Relaxed surfaces of Cu3GeS4 (I-42m)

Miller indices refer to the conventional cell with roughly a = 5.2 Å, c = 10.4 Å. A slab's termination, or an adsorbate's site, needn't be the most stable one. Unless it was free, the lattice is the bulk crystal's, which may come from another functional.

A (101) slab (18 Cu, 6 Ge and 24 S atoms), relaxed in r2SCAN with the first 18 atoms held:
48
Lattice="6.4239 0 0 -2.1673 9.5529 0 0 0 28.1841" pbc="T T F"
Cu 4.296 0.948 11.751
Cu 0 5.725 11.751
S 3.219 2.869 12.344
S -1.076 7.646 12.344
Cu 1.084 2.38 12.922
Cu 3.212 7.156 12.922
S 0.005 4.281 13.517
S 2.133 9.058 13.517
Ge 4.296 3.811 14.092
Ge 0 8.587 14.092
S 1.091 0.935 14.668
S 3.219 5.711 14.668
Cu 5.379 0.465 15.262
Cu 1.084 5.242 15.262
S 4.315 2.381 15.84
S 0.02 7.157 15.84
Cu 2.167 1.897 16.433
Cu 4.296 6.673 16.433
S 5.387 2.272 7.512
S 1.155 6.677 7.582
Cu 5.92 0.273 7.946
Cu -0.722 6.356 8.584
Cu 3.585 1.602 8.665
S 2.156 3.323 8.732
S 4.204 7.964 8.856
Ge 0.075 2.904 9.355
Ge 2.042 7.507 9.369
S 5.339 4.742 10.043
S 1.029 9.468 10.026
Cu 3.172 4.226 10.51
Cu -1.143 9.069 10.544
S 0.021 1.455 11.138
S 2.151 6.151 11.192
S 1.032 3.779 16.975
S 3.254 8.618 17.056
Cu 5.357 3.264 17.665
Cu 1.13 8.039 17.653
S 4.193 5.165 18.148
S 2.239 0.43 18.154
Ge 0.083 0.062 18.82
Ge 2.068 4.616 18.814
S 5.458 1.913 19.44
S 0.931 6.504 19.356
Cu 3.272 1.827 19.536
Cu -1.334 6.564 19.572
Cu 2.636 7.47 20.189
S 2.076 3.324 20.545
S 4.492 8.38 20.688

A (101) slab (9 Cu, 3 Ge and 12 S atoms), relaxed in r2SCAN with the first 8 atoms held:
24
Lattice="5.2292 0 0 -2.6146 5.8678 0 0 0 27.5918" pbc="T T F"
Cu 2.615 3.538 11.751
S 1.298 1.773 12.344
Cu 2.615 0.021 12.922
S -1.298 4.129 13.517
Ge 0 2.373 14.092
S 3.931 0.616 14.668
Cu 2.615 4.724 15.262
S 1.298 2.973 15.84
S 0.974 4.059 7.45
Cu 2.561 5.391 7.885
Cu 2.369 2.753 8.565
S 1.469 0.689 8.793
Ge 0.036 4.726 9.389
S -1.247 2.974 10.023
Cu 0.051 1.176 10.52
S 1.326 5.324 11.153
Cu 2.638 1.21 16.448
S -1.312 5.323 17.001
Cu 0.057 3.626 17.649
S 3.976 1.839 18.161
Ge 0.054 0.041 18.838
S 1.338 4.218 19.396
Cu 2.26 2.228 19.52
S 1.331 0.553 20.512

A (001) slab (9 Cu, 3 Ge and 12 S atoms), relaxed in r2SCAN:
24
Lattice="5.2292 0 0 0 5.2292 0 0 0 29.8992" pbc="T T F"
Cu 0 2.615 8.146
S 3.805 1.087 8.343
S 1.424 4.142 8.343
Cu 2.615 2.615 9.594
Ge 0 0 9.676
S 1.296 1.32 11.022
S 3.933 3.909 11.022
Cu 2.615 0 12.288
Cu 0 2.615 12.322
S 3.91 1.311 13.634
S 1.319 3.919 13.634
Cu 0 0 14.95
Ge 2.615 2.615 14.95
S 1.319 1.311 16.265
S 3.91 3.919 16.265
Cu 2.615 0 17.612
Cu 0 2.615 17.577
S 3.933 1.32 18.877
S 1.296 3.909 18.877
Ge 0 0 20.223
Cu 2.615 2.615 20.305
S 1.424 1.087 21.556
S 3.805 4.142 21.556
Cu 0 2.615 21.753

A (110) slab (9 Cu, 3 Ge and 12 S atoms), relaxed in r2SCAN with the first 8 atoms held:
24
Lattice="6.4239 0 0 -2.1673 6.0473 0 0 0 23.3972" pbc="T T F"
Cu 3.212 0 10.781
S 3.205 2.266 10.768
Cu -1.084 3.024 10.781
S -1.091 5.29 10.794
Ge 0 0 12.63
S -0.02 2.259 12.63
Cu 2.128 3.024 12.63
S 2.124 5.304 12.63
S 3.12 2.326 7.033
S -0.989 5.218 6.97
Cu 2.973 0.187 7.545
Cu 5.083 3.185 7.545
Cu -2.009 5.936 8.788
Ge 2.144 3.013 8.909
S 0.025 2.209 8.954
S 2.186 5.279 8.954
S -1.09 5.289 14.445
S 3.232 2.247 14.507
Cu -1.011 2.997 14.583
Cu 1.094 5.988 14.583
Cu 6.084 0.239 15.847
Ge 1.789 3.263 15.821
S -0.026 2.313 16.551
S 2.07 5.292 16.551

A (112) slab (12 Cu, 4 Ge and 16 S atoms), relaxed in r2SCAN with the first 16 atoms held:
32
Lattice="6.4239 0 0 0 7.3951 0 0 0 23.976" pbc="T T F"
S 0.005 0 10.115
S 3.219 1.836 10.101
S 0.02 3.698 10.094
S 3.219 5.56 10.101
Ge 4.296 0 10.859
Cu 1.084 1.849 10.859
Cu 4.296 3.698 10.859
Cu 1.084 5.546 10.859
S 4.315 0 13.117
S 1.091 1.862 13.125
S 4.3 3.698 13.139
S 1.091 5.533 13.125
Cu 2.167 0 13.882
Cu 5.379 1.849 13.882
Ge 2.167 3.698 13.882
Cu 5.379 5.546 13.882
S 5.396 1.874 7.055
S 2.136 3.698 7.076
S 5.396 5.521 7.055
S 2.171 0 7.222
Cu 0.063 0 7.785
Cu 3.228 1.837 7.791
Ge 0.014 3.698 7.809
Cu 3.228 5.558 7.791
S 1.997 0 16.172
S 5.404 1.776 16.182
S 2.199 3.698 16.154
S 5.404 5.619 16.182
Cu 3.242 1.759 16.347
Cu 6.422 3.698 16.344
Cu 3.242 5.636 16.347
Ge 6.402 0 17.381

A (102) slab (18 Cu, 6 Ge and 24 S atoms), relaxed in r2SCAN:
48
Lattice="5.2292 0 0 0 14.8242 0 0 0 23.4224" pbc="T T F"
S 1.365 11.16 6.837
S 1.286 7.56 6.891
S 1.253 0.023 7.042
S 1.483 3.812 6.991
Cu 2.295 1.909 7.525
Cu 2.283 5.718 7.552
Ge 2.299 9.351 7.554
Cu 2.319 12.982 7.586
Cu 0.19 3.774 8.786
Cu 0.17 11.188 8.798
Ge 0.04 0.06 8.895
S 3.998 1.947 8.94
Cu 0.059 7.416 8.881
S 3.998 9.344 8.931
S 3.975 5.565 8.959
S 4.025 13.007 8.95
S 1.33 0.077 10.766
Cu 2.683 1.917 10.797
S 1.33 3.751 10.779
Ge 2.65 5.588 10.814
S 1.37 7.444 10.77
Cu 2.673 9.316 10.804
S 1.334 11.158 10.775
Cu 2.648 13.024 10.763
Cu 0.068 0.029 12.625
S 3.949 5.613 12.647
Cu 0.058 7.454 12.618
Ge 0.035 11.182 12.608
S 3.944 13.019 12.644
S 3.945 1.869 12.657
Cu 0.033 3.746 12.659
S 3.984 9.326 12.653
S 1.383 -0.001 14.482
Ge 2.654 1.886 14.527
S 1.411 3.764 14.472
S 1.383 7.426 14.491
Cu 2.673 9.354 14.541
S 1.361 11.205 14.463
Cu 2.785 5.582 14.624
Cu 2.805 12.996 14.636
Cu 4.934 3.788 15.837
Cu 4.909 0.037 15.898
Ge 4.914 7.419 15.868
Cu 4.898 11.052 15.871
S 3.868 1.923 16.38
S 4.097 12.959 16.431
S 3.901 9.21 16.531
S 3.979 5.61 16.586

A (213) slab (18 Cu, 6 Ge and 24 S atoms), relaxed in r2SCAN with the first 18 atoms held:
48
Lattice="6.4239 0 0 2.1283 11.4974 0 0 0 25.5639" pbc="T T F"
Cu 7.508 8.123 10.715
S 1.091 0.405 10.96
Cu 4.296 9.907 11.201
S 4.3 2.173 11.456
Cu 5.379 0.193 11.687
S 1.091 3.947 11.925
Ge 2.167 1.977 12.173
S 4.315 5.746 12.408
Cu 5.379 3.761 12.659
S 7.515 7.54 12.904
Cu 2.167 5.545 13.146
S 4.3 9.307 13.401
Cu 5.379 7.328 13.632
S 7.515 11.082 13.87
Ge 2.167 9.112 14.118
S 2.187 1.383 14.352
Cu 5.379 10.896 14.604
S 5.387 3.178 14.849
S 5.495 9.46 6.817
S 2.228 10.951 7.516
S 3.327 1.28 8.002
Cu 6.025 7.813 8.033
Cu 3.666 9.335 8.098
Ge 6.54 10.855 8.241
S 6.509 2.9 8.638
Cu 1.172 1.006 8.732
S 3.28 4.78 8.915
Cu 4.422 2.824 9.222
S 6.434 6.43 9.587
Cu 1.177 4.456 9.693
S 3.217 8.277 9.983
Ge 4.258 6.261 10.223
S 6.456 10.121 10.426
Cu 6.462 1.174 15.121
S 2.1 4.852 15.323
Cu 3.28 2.925 15.635
S 5.382 6.714 15.843
Cu 3.206 6.577 16.01
Ge 6.416 4.716 16.183
S 2.247 8.544 16.318
Cu 6.472 8.479 16.534
S 5.45 10.381 16.841
Cu 3.276 10.391 16.984
S 6.452 0.701 17.354
S 3.323 2.427 17.821
Cu 1.153 2.51 17.994
Ge 4.303 0.454 18.266
S 6.356 4.288 18.292

A (111) slab (18 Cu, 6 Ge and 24 S atoms), relaxed in r2SCAN with the first 20 atoms held:
48
Lattice="7.3951 0 0 -3.6976 11.1378 0 0 0 24.1686" pbc="T T F"
Cu 1.849 1.864 10.123
Cu 5.546 1.864 10.123
S -1.862 8.669 10.558
S 1.862 8.669 10.558
Cu 0 9.91 10.995
Ge 3.698 9.91 10.995
S 0 5.587 11.419
S 3.698 5.579 11.444
Cu -1.849 6.819 11.867
Cu 1.849 6.819 11.867
S 1.862 2.486 12.302
S 5.533 2.486 12.302
Cu 0 3.728 12.739
Ge 3.698 3.728 12.739
S 0 10.534 13.188
S 3.698 10.542 13.163
Cu 1.849 0.636 13.611
Cu 5.546 0.636 13.611
S -1.836 7.441 14.046
S 1.836 7.441 14.046
S -1.82 9.84 6.923
S 1.82 9.84 6.923
Ge 0 10.616 7.79
Cu 3.698 10.566 7.839
S 0 6.722 7.934
S 3.698 6.808 8.052
Cu -1.856 7.952 8.357
Cu 1.856 7.952 8.357
S 1.822 3.706 8.776
S 5.573 3.706 8.776
Ge 0 4.91 9.237
Cu 3.698 4.954 9.196
S 0 0.621 9.719
S 3.698 0.643 9.667
Ge 0 8.671 14.496
Cu 3.698 8.739 14.659
S 3.698 4.338 14.941
Cu -1.758 5.423 14.86
Cu 1.758 5.423 14.86
S 0 4.154 15.002
Cu 3.698 2.26 15.709
S 1.787 1.213 15.821
S 5.608 1.213 15.821
Cu -1.928 10.276 16.537
Cu 1.928 10.276 16.537
S 0 9.198 16.65
Ge 0 2.506 16.676
S 3.698 9.107 16.845
